Relaxed point defects in Ti3AlC2 (P63/mmc)

Each is one defect in a periodic cell, named by the atoms that it adds and removes. Nearby atoms may have rearranged, and its site needn't be the most stable one. Unless it was free, the lattice is the bulk crystal's, which may come from another functional.

One interstitial He atom (Al6C12HeTi18), relaxed in r2SCAN with the lattice free:
37
Lattice="-4.6257 -2.6706 0 9.2514 0 0 0 0 18.6531" pbc="T T T"
C -3.101 -1.792 1.279
C -0.017 -1.792 1.281
C 3.067 -1.792 1.281
Ti -1.559 -0.902 2.347
Ti 1.525 -0.901 2.347
Ti 4.609 -0.902 2.347
Al -0.018 -0.012 4.636
Al 3.068 -0.012 4.636
Al 6.151 -0.01 4.636
Ti -1.559 -0.902 6.926
Ti 1.525 -0.901 6.926
Ti 4.609 -0.902 6.926
C -3.101 -1.792 7.994
C -0.017 -1.792 7.992
C 3.067 -1.792 7.992
Ti -0.014 -0.01 9.287
Ti 3.065 -0.01 9.287
Ti 6.151 -0.014 9.287
C -1.575 -0.911 10.57
C 1.525 -0.883 10.57
C 4.626 -0.911 10.57
Ti -0.017 -1.792 11.627
Ti 3.067 -1.792 11.627
Ti -3.101 -1.792 11.689
Al 1.525 -1.935 13.963
He -3.101 -1.792 13.963
Al -0.664 -0.385 13.963
Al 3.714 -0.385 13.963
Ti -3.101 -1.792 16.237
Ti -0.017 -1.792 16.299
Ti 3.067 -1.792 16.299
C -1.575 -0.911 17.355
C 1.525 -0.883 17.355
C 4.626 -0.911 17.355
Ti -0.014 -0.01 18.639
Ti 3.065 -0.01 18.639
Ti 6.151 -0.014 18.639
